Relaxed structures from a DFT study of Mo (Im-3m); under a constant hydrostatic tension of 2 GPa, in tension along [111]

They can include metastable forms, forms that only their symmetry keeps from distorting, and reference structures, such as a clean host or a free molecule. Many lattices were held, and may come from another functional.

The crystal (Mo), relaxed in r2SCAN with its tensile strain held at 1% and its other strains free, under a hydrostatic tension of 2 GPa:
{"group": "R-3m", "cell": {"a": 4.453, "c": 2.763}, "sites": [["Mo", "3a", 0, 0, 0]]}

The crystal (Mo), relaxed in r2SCAN with its tensile strain held at 2.5% and its other strains free, under a hydrostatic tension of 2 GPa:
{"group": "R-3m", "cell": {"a": 4.432, "c": 2.804}, "sites": [["Mo", "3a", 0, 0, 0]]}

The crystal (Mo), relaxed in r2SCAN with its tensile strain held at 5% and its other strains free, under a hydrostatic tension of 2 GPa:
{"group": "R-3m", "cell": {"a": 4.398, "c": 2.873}, "sites": [["Mo", "3a", 0, 0, 0]]}

The crystal (Mo), relaxed in r2SCAN with its tensile strain held at 7.5% and its other strains free, under a hydrostatic tension of 2 GPa:
{"group": "R-3m", "cell": {"a": 4.366, "c": 2.941}, "sites": [["Mo", "3a", 0, 0, 0]]}

The crystal (Mo), relaxed in r2SCAN with its tensile strain held at 10% and its other strains free, under a hydrostatic tension of 2 GPa:
{"group": "R-3m", "cell": {"a": 4.335, "c": 3.01}, "sites": [["Mo", "3a", 0, 0, 0]]}

The crystal (Mo), relaxed in r2SCAN with its tensile strain held at 12.5% and its other strains free, under a hydrostatic tension of 2 GPa:
{"group": "R-3m", "cell": {"a": 4.306, "c": 3.078}, "sites": [["Mo", "3a", 0, 0, 0]]}

The crystal (Mo), relaxed in r2SCAN with its tensile strain held at 15% and its other strains free, under a hydrostatic tension of 2 GPa:
{"group": "R-3m", "cell": {"a": 4.278, "c": 3.146}, "sites": [["Mo", "3a", 0, 0, 0]]}

The crystal (Mo), relaxed in r2SCAN with its tensile strain held at 17.5% and its other strains free, under a hydrostatic tension of 2 GPa:
{"group": "R-3m", "cell": {"a": 4.254, "c": 3.215}, "sites": [["Mo", "3a", 0, 0, 0]]}

The crystal (Mo), relaxed in r2SCAN with its tensile strain held at 20% and its other strains free, under a hydrostatic tension of 2 GPa:
{"group": "R-3m", "cell": {"a": 4.229, "c": 3.283}, "sites": [["Mo", "3a", 0, 0, 0]]}

The crystal (Mo), relaxed in r2SCAN with its tensile strain held at 22.5% and its other strains free, under a hydrostatic tension of 2 GPa:
{"group": "R-3m", "cell": {"a": 4.204, "c": 3.352}, "sites": [["Mo", "3a", 0, 0, 0]]}

The crystal (Mo), relaxed in r2SCAN with its tensile strain held at 27.5% and its other strains free, under a hydrostatic tension of 2 GPa:
{"group": "R-3m", "cell": {"a": 4.146, "c": 3.488}, "sites": [["Mo", "3a", 0, 0, 0]]}

The crystal (Mo), relaxed in r2SCAN with its tensile strain held at 25% and its other strains free, under a hydrostatic tension of 2 GPa:
{"group": "R-3m", "cell": {"a": 4.178, "c": 3.42}, "sites": [["Mo", "3a", 0, 0, 0]]}

The crystal (Mo), relaxed in PBEsol with its tensile strain held at 1% and its other strains free, under a hydrostatic tension of 2 GPa:
{"group": "R-3m", "cell": {"a": 4.423, "c": 2.745}, "sites": [["Mo", "3a", 0, 0, 0]]}

The crystal (Mo), relaxed in PBEsol with its tensile strain held at 2.5% and its other strains free, under a hydrostatic tension of 2 GPa:
{"group": "R-3m", "cell": {"a": 4.403, "c": 2.786}, "sites": [["Mo", "3a", 0, 0, 0]]}

The crystal (Mo), relaxed in PBEsol with its tensile strain held at 5% and its other strains free, under a hydrostatic tension of 2 GPa:
{"group": "R-3m", "cell": {"a": 4.369, "c": 2.853}, "sites": [["Mo", "3a", 0, 0, 0]]}

The crystal (Mo), relaxed in PBEsol with its tensile strain held at 7.5% and its other strains free, under a hydrostatic tension of 2 GPa:
{"group": "R-3m", "cell": {"a": 4.337, "c": 2.921}, "sites": [["Mo", "3a", 0, 0, 0]]}

The crystal (Mo), relaxed in PBEsol with its tensile strain held at 10% and its other strains free, under a hydrostatic tension of 2 GPa:
{"group": "R-3m", "cell": {"a": 4.307, "c": 2.989}, "sites": [["Mo", "3a", 0, 0, 0]]}

The crystal (Mo), relaxed in PBEsol with its tensile strain held at 12.5% and its other strains free, under a hydrostatic tension of 2 GPa:
{"group": "R-3m", "cell": {"a": 4.277, "c": 3.057}, "sites": [["Mo", "3a", 0, 0, 0]]}

The crystal (Mo), relaxed in PBEsol with its tensile strain held at 15% and its other strains free, under a hydrostatic tension of 2 GPa:
{"group": "R-3m", "cell": {"a": 4.25, "c": 3.125}, "sites": [["Mo", "3a", 0, 0, 0]]}

The crystal (Mo), relaxed in PBEsol with its tensile strain held at 17.5% and its other strains free, under a hydrostatic tension of 2 GPa:
{"group": "R-3m", "cell": {"a": 4.225, "c": 3.193}, "sites": [["Mo", "3a", 0, 0, 0]]}

The crystal (Mo), relaxed in PBEsol with its tensile strain held at 20% and its other strains free, under a hydrostatic tension of 2 GPa:
{"group": "R-3m", "cell": {"a": 4.199, "c": 3.261}, "sites": [["Mo", "3a", 0, 0, 0]]}

The crystal (Mo), relaxed in PBEsol with its tensile strain held at 25% and its other strains free, under a hydrostatic tension of 2 GPa:
{"group": "R-3m", "cell": {"a": 4.144, "c": 3.397}, "sites": [["Mo", "3a", 0, 0, 0]]}

The crystal (Mo), relaxed in PBEsol with its tensile strain held at 27.5% and its other strains free, under a hydrostatic tension of 2 GPa:
{"group": "R-3m", "cell": {"a": 4.113, "c": 3.465}, "sites": [["Mo", "3a", 0, 0, 0]]}

The crystal (Mo), relaxed in PBEsol with its tensile strain held at 22.5% and its other strains free, under a hydrostatic tension of 2 GPa:
{"group": "R-3m", "cell": {"a": 4.174, "c": 3.329}, "sites": [["Mo", "3a", 0, 0, 0]]}

The crystal (Mo), relaxed in RPBE with its tensile strain held at 1% and its other strains free, under a hydrostatic tension of 2 GPa:
{"group": "R-3m", "cell": {"a": 4.489, "c": 2.785}, "sites": [["Mo", "3a", 0, 0, 0]]}

The crystal (Mo), relaxed in RPBE with its tensile strain held at 2.5% and its other strains free, under a hydrostatic tension of 2 GPa:
{"group": "R-3m", "cell": {"a": 4.468, "c": 2.827}, "sites": [["Mo", "3a", 0, 0, 0]]}

The crystal (Mo), relaxed in RPBE with its tensile strain held at 5% and its other strains free, under a hydrostatic tension of 2 GPa:
{"group": "R-3m", "cell": {"a": 4.434, "c": 2.896}, "sites": [["Mo", "3a", 0, 0, 0]]}

The crystal (Mo), relaxed in RPBE with its tensile strain held at 7.5% and its other strains free, under a hydrostatic tension of 2 GPa:
{"group": "R-3m", "cell": {"a": 4.402, "c": 2.964}, "sites": [["Mo", "3a", 0, 0, 0]]}

The crystal (Mo), relaxed in RPBE with its tensile strain held at 10% and its other strains free, under a hydrostatic tension of 2 GPa:
{"group": "R-3m", "cell": {"a": 4.372, "c": 3.033}, "sites": [["Mo", "3a", 0, 0, 0]]}

The crystal (Mo), relaxed in RPBE with its tensile strain held at 12.5% and its other strains free, under a hydrostatic tension of 2 GPa:
{"group": "R-3m", "cell": {"a": 4.343, "c": 3.102}, "sites": [["Mo", "3a", 0, 0, 0]]}

The crystal (Mo), relaxed in RPBE with its tensile strain held at 15% and its other strains free, under a hydrostatic tension of 2 GPa:
{"group": "R-3m", "cell": {"a": 4.316, "c": 3.171}, "sites": [["Mo", "3a", 0, 0, 0]]}

The crystal (Mo), relaxed in RPBE with its tensile strain held at 17.5% and its other strains free, under a hydrostatic tension of 2 GPa:
{"group": "R-3m", "cell": {"a": 4.291, "c": 3.24}, "sites": [["Mo", "3a", 0, 0, 0]]}

The crystal (Mo), relaxed in RPBE with its tensile strain held at 20% and its other strains free, under a hydrostatic tension of 2 GPa:
{"group": "R-3m", "cell": {"a": 4.267, "c": 3.309}, "sites": [["Mo", "3a", 0, 0, 0]]}

The crystal (Mo), relaxed in RPBE with its tensile strain held at 25% and its other strains free, under a hydrostatic tension of 2 GPa:
{"group": "R-3m", "cell": {"a": 4.213, "c": 3.447}, "sites": [["Mo", "3a", 0, 0, 0]]}

The crystal (Mo), relaxed in RPBE with its tensile strain held at 27.5% and its other strains free, under a hydrostatic tension of 2 GPa:
{"group": "R-3m", "cell": {"a": 4.183, "c": 3.516}, "sites": [["Mo", "3a", 0, 0, 0]]}

The crystal (Mo), relaxed in RPBE with its tensile strain held at 22.5% and its other strains free, under a hydrostatic tension of 2 GPa:
{"group": "R-3m", "cell": {"a": 4.241, "c": 3.378}, "sites": [["Mo", "3a", 0, 0, 0]]}
